Relaxed crystal structures

KTlAg2S2 (Pm), relaxed in r2SCAN+rVV10:
{"group": "Pm", "cell": {"a": 4.96, "b": 6.022, "c": 5.277, "beta": 104.74}, "sites": [["Tl", "1a", 0.365, 0, 0.63], ["K", "1b", 0.6339, 0.5, 0.3671], ["Ag", "2c", 0.0107, 0.2462, -0.013], ["S", "1a", 0.7922, 0, 0.2262], ["S", "1b", 0.2398, 0.5, 0.7677]]}

TlAgCu2S2 (C2/m), relaxed in r2SCAN+rVV10:
{"group": "C2/m", "cell": {"a": 15.6, "b": 3.8, "c": 8.424, "beta": 114.36}, "sites": [["Tl", "4i", 0.6395, 0, 0.0326], ["Ag", "4i", 0.815, 0, 0.6162], ["Cu", "4i", 0.0851, 0, 0.638], ["Cu", "4i", 0.5509, 0, 0.3992], ["S", "4i", 0.9895, 0, 0.7797], ["S", "4i", 0.6738, 0, 0.6732]]}

K2TlAg3S3 (Cmcm), relaxed in r2SCAN+rVV10:
{"group": "Cmcm", "cell": {"a": 6.261, "b": 8.071, "c": 18.202}, "sites": [["Tl", "4c", 0, 0.639, 0.25], ["K", "8f", 0, 0.3706, 0.0869], ["Ag", "4a", 0, 0, 0], ["Ag", "8f", 0, -0.0106, 0.1679], ["S", "4c", 0, 0.2182, 0.25], ["S", "8f", 0, 0.7701, 0.0813]]}

Na2TlAg3S3 (P21/m), relaxed in r2SCAN+rVV10:
{"group": "P2_1/m", "cell": {"a": 4.621, "b": 5.865, "c": 15.019, "beta": 105.95}, "sites": [["Tl", "2e", 0.358, 0.25, 0.5471], ["Na", "2e", 0.3652, 0.25, 0.1982], ["Na", "2e", 0.3586, 0.25, 0.8897], ["Ag", "2a", 0, 0, 0], ["Ag", "4f", 0.0189, -0.0041, 0.3134], ["S", "2e", 0.7447, 0.25, 0.0805], ["S", "2e", 0.7647, 0.25, 0.3907], ["S", "2e", 0.7464, 0.25, 0.7747]]}
